Relaxed crystal structures

PdThTe2 (P3m1), relaxed in rev-vdW-DF2:
{"group": "P3m1", "cell": {"a": 4.62, "c": 6.952}, "sites": [["Pd", "1a", 0, 0, 0], ["Th", "1b", "1/3", "2/3", 0.1749], ["Te", "1a", 0, 0, 0.4202], ["Te", "1c", "2/3", "1/3", 0.8737]]}

PtThTe2 (P3m1), relaxed in rev-vdW-DF2:
{"group": "P3m1", "cell": {"a": 4.465, "c": 7.282}, "sites": [["Pt", "1a", 0, 0, 0], ["Th", "1b", "1/3", "2/3", 0.2054], ["Te", "1a", 0, 0, 0.4609], ["Te", "1c", "2/3", "1/3", 0.8858]]}

PtThSe2 (P3m1), relaxed in rev-vdW-DF2:
{"group": "P3m1", "cell": {"a": 4.313, "c": 6.34}, "sites": [["Pt", "1a", 0, 0, 0], ["Th", "1b", "1/3", "2/3", 0.3118], ["Se", "1a", 0, 0, 0.5714], ["Se", "1c", "2/3", "1/3", 1.0403]]}

PdThS2 (P3m1), relaxed in rev-vdW-DF2:
{"group": "P3m1", "cell": {"a": 4.154, "c": 6.103}, "sites": [["Pd", "1a", 0, 0, 0], ["Th", "1b", "1/3", "2/3", 0.345], ["S", "1a", 0, 0, 0.5896], ["S", "1c", "2/3", "1/3", 1.0939]]}

PdThSe2 (P3m1), relaxed in rev-vdW-DF2:
{"group": "P3m1", "cell": {"a": 4.31, "c": 6.362}, "sites": [["Pd", "1a", 0, 0, 0], ["Th", "1b", "1/3", "2/3", 0.3268], ["Se", "1a", 0, 0, 0.5803], ["Se", "1c", "2/3", "1/3", 1.072]]}

PtThS2 (P3m1), relaxed in rev-vdW-DF2:
{"group": "P3m1", "cell": {"a": 4.148, "c": 6.09}, "sites": [["Pt", "1a", 0, 0, 0], ["Th", "1b", "1/3", "2/3", 0.3311], ["S", "1a", 0, 0, 0.5825], ["S", "1c", "2/3", "1/3", 0.061]]}
